Relaxed structures: MoPd on amorphous ZrO2

The learned potential PET-MAD made the oxide and the electrode by melting and quenching. DFT then relaxed the atoms toward forces of 0.1 eV/Å.

A periodic stack of oxide and electrode (Mo40O84Pd40Zr42), relaxed in r2SCAN:
206
Lattice="10.5 0 0 0 10.5 0 0 0 26.4922" pbc="T T T"
Zr 3.449 2.975 0.023
Zr 1.153 6.442 0.258
Zr 9.503 9.773 0.599
O 8.124 8.069 0.709
Zr 10.116 2.79 0.767
Zr 6.866 1.487 0.928
O 0.58 4.659 1.009
O 3.556 0.764 1.121
O 5.301 3.099 1.143
O 0.353 0.821 1.155
O 0.325 8.196 1.156
O 5.077 8.515 1.22
O 8.055 3.244 1.347
Zr 6.783 4.861 1.745
O 7.797 10.304 1.688
O 4.912 6.001 1.776
O 2.663 3.011 1.966
O 2.203 6.464 2.103
Zr 1.985 0.578 2.41
Zr 7.152 8.41 2.394
O 2.661 9.118 2.359
O 0.009 2.922 2.845
O 7.627 6.37 2.759
Zr 3.955 7.563 2.784
O 6.018 1.296 2.925
Zr 1.431 4.523 3.01
Zr 4.476 2.785 3.176
Zr 0.927 8.006 3.203
O 0.055 6.114 3.413
O 8.848 8.487 3.522
O 6.032 4.175 3.564
O 0.596 10.036 3.552
O 5.59 8.204 3.901
O 8.659 1.077 4.047
O 3.053 1.303 3.993
O 3.328 4.458 3.976
O 2.605 7.5 4.437
Zr 8.94 6.582 4.526
O 8.582 4.585 4.687
Zr 9.69 2.8 4.784
Zr 6.736 1.016 4.865
O 0.968 3.999 4.964
Zr 9.714 10.083 5.087
O 5.116 2.381 5.168
O 0.105 8.04 5.308
Zr 6.557 4.333 5.518
O 7.043 6.551 5.589
O 7.673 9.675 5.598
O 5.218 10.322 5.812
Zr 3.503 0.903 5.938
O 10.454 1.292 5.851
O 7.625 2.573 5.878
Zr 2.857 4.415 5.955
Zr 5.963 8.296 5.996
O 2.176 9.956 6.285
O 4.829 4.81 6.439
Zr 2.17 7.933 6.385
O 4.176 7.856 6.643
O 2.782 2.603 6.718
O 1.918 5.919 6.98
Pd 8.438 6.471 7.391
Pd 8.271 10.047 7.713
Pd 6.964 2.293 8.146
Pd 9.237 3.938 8.086
Pd 0.958 10.369 8.204
Pd 1.338 2.581 8.339
Pd 4.584 3.862 8.521
Pd 5.515 9.959 8.512
Mo 1.115 5.169 8.708
Pd 0.602 7.822 8.999
Mo 9.453 1.473 9.117
Mo 6.925 5.054 9.156
Pd 3.47 1.046 9.338
Pd 3.56 6.213 9.418
Pd 7.657 8.021 9.389
Pd 3.078 8.867 9.584
Mo 9.231 5.894 9.919
Mo 7.274 0.46 10.092
Mo 9.58 9.676 10.124
Mo 5.474 2.285 10.5
Mo 5.425 7.918 10.511
Pd 0.052 3.571 10.562
Mo 1.082 1.174 10.66
Mo 7.903 3.395 10.674
Mo 2.914 3.706 10.681
Mo 1.318 6.07 10.908
Mo 5.263 5.111 11.078
Mo 5.012 10.191 11.357
Mo 1.459 9.357 11.505
Mo 7.394 6.396 11.703
Pd 9.867 7.729 11.848
Mo 9.552 0.855 11.99
Mo 3.576 7.181 12.024
Pd 3.16 1.354 12.103
Pd 7.627 9.16 12.076
Pd 7.031 1.302 12.643
Pd 9.824 5.152 12.565
Mo 2.969 4.794 12.886
Mo 5.021 3.107 13.028
Mo 0.88 3.083 13.092
Pd 7.552 3.897 13.213
Pd 5.544 8.343 13.467
Pd 1.228 6.849 13.561
Mo 1.08 0.333 13.718
Pd 5.574 5.708 13.676
Pd 3.012 9.107 13.826
Pd 4.865 0.516 13.994
Mo 9.861 9.142 14.085
Pd 8.267 6.781 14.26
Pd 9.041 1.523 14.505
Mo 2.901 2.327 14.62
Mo 7.431 9.776 14.824
Pd 9.502 4.173 15.084
Mo 6.525 2.336 15.214
Mo 3.552 6.816 15.261
Mo 1.515 4.773 15.387
Mo 4.297 4.32 15.6
Mo 7.064 4.764 15.821
Pd 1.294 8.212 15.758
Mo 0.763 2.335 15.901
Mo 6.144 7.225 15.925
Mo 5.055 9.408 15.998
Pd 2.46 0.056 16.279
Mo 10.108 10.409 16.353
Mo 4.556 1.681 16.619
Mo 8.49 8.524 16.642
Pd 10.133 6.381 16.744
Pd 8.821 2.37 17.132
Pd 6.882 0.518 17.22
Mo 2.342 5.977 17.345
Mo 3.078 3.371 17.7
Mo 6.15 3.545 17.747
Mo 4.914 5.788 17.791
Pd 3.416 8.383 17.776
Pd 0.414 4.019 17.92
Pd 7.742 6.178 17.937
Pd 0.712 8.75 18.244
Pd 0.908 1.241 18.33
Pd 6.248 8.596 18.265
Pd 8.974 10.145 18.753
O 6.842 3.768 19.558
O 3.349 2.942 19.857
O 4.832 5.876 19.856
O 8.475 6.023 20.104
O 5.463 1.414 20.23
O 1.992 5.534 20.264
O 1.171 7.921 20.338
Zr 0.002 6.267 20.352
Zr 6.641 6.929 20.45
O 10.388 4.108 20.457
O 6.905 8.959 20.474
O 8.347 1.931 20.648
Zr 5.104 3.776 20.666
Zr 3.226 7.213 20.727
Zr 0.773 9.916 20.71
O 1.554 1.315 20.783
O 3.062 9.437 20.85
Zr 8.393 3.856 20.916
Zr 3.689 0.786 20.991
Zr 7.108 0.452 21.063
Zr 1.8 3.589 21.124
O 9.31 9.954 21.23
O 6.601 5.15 21.736
O 5.068 7.552 21.709
O 3.609 4.44 21.975
O 10.184 6.311 22.282
O 5.88 2.873 22.408
O 5.412 0.037 22.453
O 2.744 6.997 22.672
O 3.22 1.572 22.784
O 0.837 9.317 22.834
O 8.774 3.67 22.912
O 1.308 3.975 23.136
O 7.766 0.676 23.171
Zr 9.279 9.744 23.249
O 7.676 8.371 23.345
Zr 5.617 8.605 23.273
Zr 6.312 4.583 23.72
Zr 3.015 5.083 23.835
O 10.296 1.034 23.858
Zr 5.263 1.61 23.978
Zr 10.011 5.207 23.99
O 7.936 5.741 24.07
O 4.909 6.041 24.143
Zr 2.085 8.301 24.126
O 3.876 9.256 24.111
Zr 1.777 1.228 24.339
Zr 8.675 2.201 24.347
O 4.349 3.518 24.504
O 1.418 6.288 24.636
O 6.78 2.821 24.861
O 3.696 1.266 25.244
O 9.369 9.091 25.21
Zr 7.954 7.374 25.318
O 5.911 8.108 25.284
O 9.717 3.618 25.355
O 1.817 10.021 25.364
O 9.771 6.407 25.685
O 5.875 0.462 25.915
O 1.55 2.525 25.853
O 3.19 5.079 26.119
O 3.003 7.792 26.079
O 8.729 1.265 26.278
Zr 4.788 6.607 26.291
Zr 4.03 9.827 26.284
O 6.677 5.738 26.367

A periodic stack of oxide and electrode (Mo40O84Pd40Zr42), relaxed in r2SCAN:
206
Lattice="10.5 0 0 0 10.5 0 0 0 26.654" pbc="T T T"
O 8.011 9.607 0.005
Zr 7.005 0.918 0.067
Zr 2.195 2.833 0.265
O 3.106 8.306 0.408
O 2.969 0.835 0.463
Zr 9.419 3.037 0.516
Zr 6.927 5.645 0.516
O 0.703 4.283 0.932
O 0.25 1.8 1.414
O 2.977 6.007 1.409
Zr 9.082 8.518 1.352
O 7.727 2.395 1.472
O 0.15 6.878 1.486
O 8.694 4.769 1.617
O 5.772 0.698 1.835
O 3.421 2.959 2.039
Zr 1.96 8.053 1.97
O 5.936 4.763 2.106
O 0.404 9.37 2.074
O 8.536 10.258 2.385
Zr 3.859 0.962 2.482
O 7.902 7.386 2.47
O 3.318 9.463 2.656
Zr 3.912 4.862 2.804
Zr 0.092 5.24 2.804
Zr 10.4 0.623 3.014
Zr 7.479 3.79 3.152
O 1.901 1.076 3.552
O 5.943 9.126 3.557
Zr 7.04 0.423 3.664
O 1.793 4.582 3.749
O 6.135 2.464 3.794
O 4.786 6.497 3.815
O 2.387 7.377 3.788
O 8.825 1.738 3.932
O 9.35 4.223 4.099
Zr 7.109 7.628 4.327
O 10.361 6.639 4.353
Zr 4.149 8.554 4.351
O 4.321 0.549 4.536
O 4.153 3.99 4.708
O 7.129 5.425 4.687
O 8.07 9.418 4.803
O 0.136 10.344 5.063
Zr 2.123 0.572 5.457
Zr 1.536 7.035 5.616
Zr 5.226 2.267 5.685
O 0.679 2.378 5.748
Zr 2.125 3.884 5.671
O 2.704 9.082 5.711
O 7.035 1.272 5.788
Zr 9.156 5.458 5.809
Zr 5.131 5.635 5.828
O 5.529 7.687 5.8
Zr 9.142 2.006 5.951
O 8.361 7.306 6.081
O 3.106 5.829 6.175
O 3.172 2.158 6.266
O 0.634 5.191 6.344
Zr 9.377 9.172 6.319
O 5.719 3.907 6.729
O 8.587 3.737 6.825
O 0.403 8.033 6.865
O 9.284 0.486 7.266
Pd 7.244 6.853 7.856
Pd 7.01 1.894 8.328
Pd 3.931 7.912 8.485
Pd 4.725 0.211 8.653
Pd 4.618 3.012 8.692
Mo 7.835 4.464 8.711
Pd 1.329 0.452 9.024
Pd 10.417 5.4 9.043
Pd 1.032 8.053 9.016
Pd 9.9 2.624 9.089
Mo 8.834 0.007 9.182
Pd 1.966 3.241 9.219
Pd 5.318 5.591 9.194
Mo 8.945 8.147 9.501
Pd 2.652 5.841 9.594
Pd 6.202 8.624 9.637
Mo 2.932 9.328 10.346
Mo 6.65 0.669 10.605
Mo 3.554 1.515 10.601
Mo 6.576 3.334 10.619
Pd 7.246 6.39 10.936
Mo 8.9 4.211 10.967
Mo 3.869 3.965 11.115
Mo 4.494 7.145 11.214
Mo 0.166 9.583 11.2
Mo 8.942 1.469 11.325
Mo 1.079 1.817 11.36
Pd 9.938 6.7 11.408
Pd 1.215 4.649 11.525
Mo 7.998 9.077 11.568
Mo 1.977 7.49 11.687
Pd 5.011 9.768 11.994
Mo 2.328 10.412 12.532
Pd 5.27 2.039 12.662
Pd 5.765 4.967 12.82
Mo 2.762 2.855 13.112
Pd 7.665 2.859 13.242
Pd 3.198 5.579 13.301
Pd 6.408 7.741 13.254
Pd 8.397 5.467 13.405
Mo 7.189 0.138 13.512
Mo 9.792 0.376 13.515
Pd 10.367 3.213 13.456
Mo 9.217 8.033 13.669
Mo 0.529 5.974 13.817
Pd 3.68 8.236 13.764
Mo 1.052 8.891 14.252
Pd 4.054 0.475 14.423
Mo 1.426 1.33 14.824
Pd 4.562 3.505 14.986
Mo 5.007 6.219 15.218
Mo 1.713 4.132 15.314
Mo 6.245 1.447 15.584
Mo 8.893 2.113 15.616
Mo 7.28 4.077 15.56
Pd 7.653 7.01 15.564
Mo 8.195 9.671 15.645
Mo 2.379 6.86 15.671
Mo 5.447 8.885 15.719
Mo 9.787 4.881 15.795
Mo 10.376 7.644 16.081
Mo 2.728 9.557 16.228
Mo 10.409 10.466 16.464
Mo 3.297 1.935 16.692
Mo 3.831 5.121 17.058
Pd 0.544 2.608 17.167
Mo 7.513 0.725 17.482
Pd 6.466 5.67 17.506
Mo 4.609 10.365 17.632
Pd 5.685 2.946 17.745
Pd 1.154 5.494 17.673
Mo 4.3 7.604 17.661
Pd 7.025 8.502 17.811
Pd 8.436 3.41 17.936
Pd 9.018 6.283 17.969
Pd 1.417 8.204 18.139
Pd 1.914 0.498 18.416
Pd 2.654 3.316 18.759
Pd 9.732 0.979 18.861
O 4.361 9.068 19.285
Pd 4.76 5.267 19.434
O 7.959 8.476 19.756
O 1.406 4.818 20.065
O 8.601 3.361 20.219
Zr 9.87 8.394 20.152
O 5.686 3.408 20.32
O 1.583 8.144 20.386
Zr 2.64 6.357 20.594
Zr 6.041 8.711 20.564
O 9.839 10.342 20.705
Zr 10.143 4.401 20.886
O 9.609 6.341 20.857
Zr 2.86 9.784 20.856
Zr 3.996 2.951 21.31
O 2.604 1.363 21.39
O 4.2 7.544 21.435
O 6.786 7.057 21.593
O 4.655 10.102 21.622
O 7.052 10.187 21.647
Zr 7.141 3.307 21.725
O 3.49 4.862 21.824
O 5.523 2.095 22.528
O 9.631 8.435 22.462
Zr 8.913 10.433 22.518
O 0.69 3.535 22.625
O 8.773 4.478 22.604
O 1.741 6.456 22.586
Zr 8.589 6.569 22.721
O 1.774 9.697 22.675
O 8.204 1.935 22.836
O 6.071 4.575 22.963
Zr 5.288 6.663 22.958
Zr 5.738 0.141 23.31
Zr 1.938 1.284 23.317
O 3.314 2.98 23.399
O 10.431 0.937 23.526
Zr 2.198 4.717 23.585
Zr 1.081 8.02 23.805
O 5.39 8.567 23.828
Zr 9.636 2.845 24.034
O 10.085 6.441 24.052
O 7.161 6.781 24.12
O 7.581 9.938 24.117
O 3.594 0.448 24.179
O 4.124 5.582 24.317
Zr 5.198 3.482 24.573
O 2.93 8.097 24.701
O 5.961 1.67 25.126
O 1.192 2.59 25.095
O 1.739 5.673 25.369
Zr 6.909 8.389 25.353
O 9.492 4.313 25.499
O 8.725 1.826 25.72
O 0.367 8.145 25.722
Zr 3.63 9.84 25.833
O 6.532 4.299 25.874
O 3.687 3.73 26.015
Zr 10.343 6.138 26.079
Zr 3.51 6.528 26.088
O 5.552 9.847 26.102
O 5.557 6.964 26.458
O 8.376 7.03 26.5

A periodic stack of oxide and electrode (Mo40O84Pd40Zr42), relaxed in r2SCAN:
206
Lattice="10.5 0 0 0 10.5 0 0 0 26.5344" pbc="T T T"
O 2.936 2.043 0.066
Zr 3.936 4.02 0.126
Zr 7.578 9.329 0.23
Zr 7.54 2.035 0.267
O 5.64 5.263 0.285
O 9.521 3.104 0.35
O 1.52 8.067 0.598
O 0.872 0.614 0.829
O 6.168 0.282 0.991
O 8.681 0.508 0.985
O 2.803 5.53 1.003
O 3.408 10.093 1.237
O 9.37 8.643 1.32
O 7.905 6.011 1.402
O 1.287 3.15 1.757
O 0.235 5.64 1.837
Zr 5.878 6.579 1.844
O 4.379 7.859 1.936
O 6.849 8.434 1.939
O 7.407 3.011 2.044
Zr 2.499 1.413 2.158
O 4.037 3.634 2.267
Zr 9.72 3.612 2.404
Zr 2.459 8.401 2.43
Zr 9.976 10.293 2.515
Zr 9.334 6.939 2.592
O 4.413 1.176 2.811
Zr 5.404 9.75 2.84
Zr 2.267 4.711 2.955
O 1.564 10.306 3.092
Zr 5.803 2.551 3.241
O 9.929 1.816 3.335
O 0.328 8.239 3.362
O 8.766 4.98 3.543
O 2.454 6.662 3.604
O 5.926 5.951 3.687
O 6.619 0.728 3.805
O 3.714 9.284 3.906
O 2.28 1.997 4.237
O 0.531 4.138 4.175
O 8.994 9.847 4.212
O 6.235 8.745 4.597
O 8.738 7.198 4.7
O 3.06 4.634 4.963
O 5.678 3.254 5.071
Zr 2.587 10.433 5.109
Zr 0.371 2.261 5.296
Zr 9.455 5.236 5.406
Zr 6.389 6.841 5.375
Zr 10.323 8.591 5.44
Zr 7.421 10.189 5.475
O 0.589 0.245 5.636
Zr 2.614 6.565 5.678
O 1.948 8.539 5.723
O 4.106 0.978 5.841
Zr 3.634 2.946 6.043
O 0.449 6.511 5.98
O 9.265 3.31 6.101
O 7.504 5.278 6.242
O 4.556 6.758 6.164
O 7.39 1.376 6.476
O 1.758 2.754 6.713
Zr 6.993 3.244 6.773
O 8.9 9.307 6.752
O 4.998 3.125 7.588
Pd 5.94 8.777 7.671
Pd 4.245 0.4 7.933
Pd 3.219 8.477 8.257
Pd 5.066 6.208 8.549
Pd 7.888 5.351 8.746
Pd 2.31 5.974 8.673
Pd 10.231 7.163 8.662
Mo 8.441 9.522 8.742
Pd 0.093 4.417 8.751
Pd 0.733 9.827 8.79
Pd 2.131 2.017 8.922
Pd 9.985 1.765 9.094
Pd 7.344 2.465 9.374
Mo 4.776 2.57 9.574
Mo 7.13 7.776 9.718
Pd 6.082 0.04 9.985
Mo 3.331 0.049 10.341
Mo 3.419 4.36 10.404
Mo 1.862 8.03 10.367
Mo 5.939 4.875 10.546
Pd 4.664 8.151 10.672
Pd 8.981 3.811 10.802
Mo 9.749 8.576 10.835
Mo 0.735 5.876 10.921
Pd 8.574 0.568 10.989
Mo 0.993 3.221 11.033
Mo 0.988 0.664 11.175
Mo 8.633 6.291 11.262
Pd 6.249 1.933 12.016
Mo 7.24 8.977 11.995
Mo 3.524 1.921 12.09
Pd 3.204 6.594 12.323
Mo 6.08 6.61 12.576
Mo 2.34 9.384 12.575
Mo 4.81 4.18 12.682
Pd 4.935 10.079 12.732
Pd 9.44 2.265 12.905
Pd 7.429 4.193 13.001
Mo 2.105 4.271 13.062
Mo 0.583 7.439 13.113
Pd 9.945 9.944 13.102
Pd 10.008 4.917 13.298
Mo 1.534 1.654 13.599
Mo 8.503 7.404 13.551
Pd 7.49 0.378 14.126
Pd 6.245 8.445 14.682
Pd 4.399 5.692 14.766
Pd 3.577 8.242 14.797
Mo 1.792 6.11 14.896
Mo 3.775 0.44 14.999
Pd 3.559 3.175 15.027
Mo 6.184 2.567 15.083
Mo 1.289 9.782 15.052
Mo 9.956 1.285 15.194
Pd 6.978 5.693 15.158
Mo 8.439 3.423 15.548
Pd 0.679 3.826 15.496
Pd 9.188 9.076 15.568
Mo 9.725 6.286 15.699
Mo 5.822 0.142 16.324
Mo 1.889 1.74 16.455
Mo 1.179 7.841 16.66
Mo 7.583 7.453 16.845
Mo 8.346 0.809 16.917
Mo 5.488 4.134 16.971
Pd 3.308 6.395 17.178
Pd 5.112 8.196 17.349
Mo 2.912 9.642 17.271
Mo 4.437 1.687 17.543
Mo 0.341 10.368 17.516
Pd 2.715 3.858 17.651
Pd 8.184 4.994 17.694
Pd 10.192 2.644 17.829
Pd 0.563 5.549 17.879
Mo 6.977 2.562 18.032
Mo 9.541 8.084 18.136
Pd 7.079 9.576 18.527
Mo 2.014 1.207 18.976
Pd 6.96 6.913 19.2
Pd 9.168 0.531 19.46
O 4.232 1.163 19.641
O 2.462 9.694 19.572
O 1.636 5.324 19.947
O 7.103 2.647 19.991
Zr 3.614 5.66 20.025
O 5.09 4.29 20.087
O 9.993 8.024 20.129
Zr 4.525 9.387 20.077
O 4.122 7.516 20.3
Zr 7.388 4.607 20.642
Zr 0.802 9.582 20.918
Zr 5.173 2.416 20.977
O 9.376 4.485 20.958
Zr 0.18 6.185 21.034
O 1.417 1.315 21.165
Zr 8.064 8.492 21.263
O 6.173 9.343 21.275
O 6.697 6.477 21.428
O 9.332 10.11 21.646
O 1.568 7.676 21.716
Zr 0.199 2.951 21.787
O 3.729 5.475 22.138
O 3.768 9.971 22.124
O 3.658 2.684 22.292
O 6.164 1.294 22.44
O 6.295 3.948 22.406
O 9.264 7.122 22.376
O 0.935 4.803 22.455
O 9.282 2.176 22.769
O 1.182 9.89 22.892
Zr 5.586 6.032 23.025
Zr 2.611 0.923 23.107
O 7.657 9.07 23.3
Zr 5.63 9.828 23.318
O 4.67 7.855 23.393
Zr 2.654 4.364 23.523
Zr 2.527 8.12 23.458
O 1.477 2.58 23.618
Zr 8.985 0.391 23.661
Zr 5.972 2.639 24.073
O 7.292 6.017 24.087
O 4.44 1.042 24.234
Zr 9.009 7.487 24.355
O 4.526 4.188 24.536
O 2.588 6.315 24.501
O 0.68 7.839 24.678
O 7.439 1.011 24.815
O 0.084 0.945 24.948
O 2.618 9.844 24.897
O 9.271 9.386 25.218
O 7.431 3.527 25.264
O 5.698 9.501 25.372
O 1.853 4.193 25.598
O 9.733 5.888 25.566
O 7.599 7.521 25.897
Zr 0.776 9.616 25.856
Zr 7.693 5.382 26.016
Zr 0.822 2.432 26.141
Zr 1.238 6.219 26.162
Zr 4.482 0.39 26.253
O 5.452 2.353 26.288

A periodic stack of oxide and electrode (Mo40O84Pd40Zr42), relaxed in r2SCAN:
206
Lattice="10.5 0 0 0 10.5 0 0 0 25.941" pbc="T T T"
O 2.41 5.823 0.038
Zr 0.526 7.088 0.013
Zr 3.573 9.592 0.001
O 6.245 3.546 0.079
Zr 7.841 5.026 0.111
Zr 7.361 8.544 0.127
O 8.204 10.37 0.245
Zr 6.928 1.594 0.345
O 8.734 2.904 0.325
Zr 4.357 6.298 0.329
O 0.016 1.168 1.151
O 8.536 7.15 1.211
O 3.764 8.025 1.365
O 2.779 0.282 1.515
O 0.495 3.723 1.483
O 0.155 8.974 1.467
O 5.409 1.123 1.682
O 0.596 6.461 1.997
O 6.236 8.819 1.962
O 3.145 3.691 2.111
O 8.036 4.521 2.11
O 5.402 5.989 2.091
O 7.742 1.563 2.326
Zr 9.315 2.824 2.411
Zr 1.033 0.098 2.638
Zr 3.929 1.991 2.782
Zr 1.649 4.831 2.83
Zr 9.569 7.656 2.971
Zr 4.756 7.736 3.209
Zr 6.733 10.453 3.162
O 8.557 9.444 3.386
Zr 6.651 5 3.484
O 10.184 1.363 3.746
O 2.242 1.374 3.837
O 2.937 6.371 3.765
O 5.29 3.446 3.864
O 10.437 3.959 3.907
O 8.043 6.54 4.059
O 0.511 9.176 4.135
O 5.093 0.878 4.278
O 3.428 8.861 4.337
O 5.998 8.894 4.543
O 7.817 3.763 4.742
O 5.441 6.277 4.728
O 0.133 6.6 4.654
O 2.4 3.933 4.765
O 7.584 0.842 5.026
Zr 0.905 2.481 5.128
Zr 1.854 7.741 5.098
Zr 9.297 10.297 5.215
Zr 6.244 2.427 5.451
Zr 3.792 5.132 5.547
Zr 9.369 5.129 5.472
Zr 6.952 7.481 5.907
Zr 4.582 9.942 5.898
O 8.571 8.665 6.086
O 0.149 0.964 6.217
O 2.604 6.467 6.427
O 10.461 3.776 6.543
O 5.195 3.953 6.487
O 7.808 5.782 6.52
Pd 2.125 10.388 6.61
O 5.14 1.258 6.764
O 5.151 8.008 6.896
Pd 0.217 6.512 8.33
Pd 0.506 9.124 8.289
Pd 8.017 0.454 8.387
Pd 8.398 8.283 8.352
Pd 0.016 1.309 8.466
Mo 5.088 4.298 8.546
Pd 2.521 4.942 8.458
Pd 5.815 9.353 8.453
Pd 2.672 2.066 8.641
Pd 7.71 3.058 8.576
Mo 10.341 3.968 8.624
Pd 7.956 5.668 8.641
Mo 5.202 6.702 8.638
Mo 5.466 1.407 8.712
Mo 3.041 9.829 8.924
Pd 1.737 7.853 10.371
Pd 9.482 9.642 10.445
Mo 1.407 0.165 10.516
Mo 6.847 7.611 10.504
Mo 9.444 6.949 10.6
Mo 4.066 0.859 10.746
Mo 8.963 1.801 10.673
Mo 0.804 2.693 10.688
Mo 3.635 3.56 10.681
Pd 1.116 5.311 10.722
Pd 4.399 8.626 10.694
Pd 6.675 10.397 10.711
Mo 6.269 5.191 10.801
Mo 3.823 5.986 10.75
Pd 6.362 2.599 10.908
Mo 8.882 4.31 10.993
Mo 0.253 8.354 12.576
Pd 2.622 9.557 12.59
Pd 2.287 1.776 12.745
Pd 8.076 8.908 12.659
Mo 10.289 0.395 12.904
Pd 7.798 6.218 12.865
Pd 5.385 7.423 12.855
Pd 7.668 1.074 12.996
Mo 2.306 4.499 13.011
Mo 2.576 6.899 12.978
Pd 5.249 10.083 13.017
Mo 10.262 3.139 13.144
Pd 4.968 4.86 13.148
Mo 10.315 5.685 13.122
Pd 4.974 2.226 13.187
Mo 7.394 3.596 13.245
Pd 9.333 7.631 14.73
Pd 3.372 0.404 14.829
Mo 6.65 8.917 14.904
Mo 1.114 9.411 14.887
Pd 3.843 8.172 14.987
Pd 0.807 1.65 15.144
Mo 8.665 2.514 15.25
Mo 8.855 10.217 15.208
Mo 3.434 2.919 15.304
Mo 8.797 5.089 15.325
Mo 6.15 6.266 15.271
Mo 1.34 7.008 15.274
Mo 6.03 0.943 15.376
Mo 6.015 3.689 15.436
Pd 0.967 4.384 15.399
Pd 3.582 5.508 15.393
Mo 7.764 7.89 16.911
Pd 4.434 9.761 17.089
Mo 10.084 9.081 17.151
Pd 1.964 0.44 17.264
Pd 9.636 1.137 17.342
Mo 4.607 1.897 17.333
Pd 10.188 6.446 17.361
Mo 4.799 7.14 17.393
Mo 7.057 10.178 17.433
Pd 2.088 3.072 17.516
Pd 9.742 3.769 17.515
Mo 7.411 5.266 17.547
Pd 2.178 8.315 17.48
Mo 7.225 2.429 17.571
Mo 4.985 4.648 17.736
Pd 2.337 5.723 17.747
O 10.311 9.835 19.243
O 0.583 2.864 19.345
O 4.24 1.502 19.365
O 7.739 5.722 19.501
O 4.864 7.824 19.489
O 7.537 2.097 19.625
O 6.518 9.797 19.56
O 5.154 4.383 19.81
Zr 6.958 7.603 19.827
Zr 8.383 0.094 19.952
Zr 1.085 0.988 20.001
Zr 4.415 10.026 20.116
O 0.012 6.22 20.23
Zr 0.64 8.087 20.215
O 2.413 9.929 20.241
Zr 7.259 3.941 20.365
O 2.773 4.524 20.544
Zr 4.016 6.24 20.538
Zr 0.769 4.442 20.578
O 8.619 8.529 20.705
Zr 4.156 2.85 20.91
O 2.421 7.498 20.948
O 9.831 1.08 21.124
O 6 6.419 21.439
O 2.136 1.921 21.548
O 8.965 3.838 21.532
O 4.645 0.896 21.775
O 6.12 3.196 21.907
O 7.523 0.056 22.017
O 0.511 8.78 22.183
O 4.858 8.796 22.212
O 0.899 4.66 22.581
O 3.683 6.411 22.621
Zr 8.705 1.707 22.773
O 8.692 6.807 22.793
Zr 8.901 8.809 22.814
O 3.742 3.494 22.866
Zr 2.466 8.243 23.01
Zr 9.41 5.052 23.215
Zr 5.623 7.072 23.378
Zr 5.636 10.456 23.363
Zr 2.72 1.679 23.562
O 9.467 0.12 23.764
O 6.965 8.681 23.829
O 3.276 10.124 23.808
O 9.81 2.934 23.881
Zr 5.647 3.418 23.945
Zr 2.545 5.096 23.888
O 1.354 6.799 23.914
O 7.489 4.597 23.991
O 7.039 1.64 24.102
O 4.58 1.696 24.459
O 4.65 5.178 24.526
O 4.092 7.778 24.711
O 1.177 1.034 24.8
O 2.08 3.343 24.78
O 9.47 8.3 24.965
O 9.802 5.371 25.291
O 1.61 8.864 25.327
O 6.448 6.673 25.504
O 5.557 9.975 25.468
Zr 0.324 2.767 25.631
Zr 10.346 10.117 25.583
